Relaxed crystal structures

Sc2CF2 (R-3m), relaxed in r2SCAN+rVV10:
{"group": "R-3m", "cell": {"a": 3.256, "c": 23.122}, "sites": [["Sc", "6c", 0, 0, 0.2787], ["C", "3a", 0, 0, 0], ["F", "6c", 0, 0, 0.4367]]}
